Relaxed crystal structures

Pb2PdBr6 (P21/c), relaxed in r2SCAN+rVV10:
{"group": "P2_1/c", "cell": {"a": 9.541, "b": 7.05, "c": 7.712, "beta": 87.81}, "sites": [["Pd", "2a", 0, 0, 0], ["Pb", "4e", 0.277, 0.5295, 0.8924], ["Br", "4e", 0.942, 0.147, 0.2865], ["Br", "4e", 0.2434, 0.1152, 0.0183], ["Br", "4e", 0.4497, 0.6654, 0.179]]}

PbAuBr3 (P21/c), relaxed in r2SCAN+rVV10:
{"group": "P2_1/c", "cell": {"a": 10.982, "b": 6.836, "c": 8.002, "beta": 88.75}, "sites": [["Au", "4e", 0.0666, 0.2038, 0.9462], ["Pb", "4e", 0.3052, 0.5486, 0.8952], ["Br", "4e", 0.1167, 0.6713, 0.1769], ["Br", "4e", 0.272, 0.1362, 0.0356], ["Br", "4e", 0.4498, 0.649, 0.1853]]}

PbInBr3 (Cmcm), relaxed in r2SCAN+rVV10:
{"group": "Cmcm", "cell": {"a": 4.396, "b": 13.797, "c": 11.109}, "sites": [["Pb", "4a", 0, 0, 0], ["In", "4c", 0, 0.7519, 0.25], ["Br", "4c", 0, 0.0816, 0.25], ["Br", "8f", 0, 0.3561, 0.057]]}
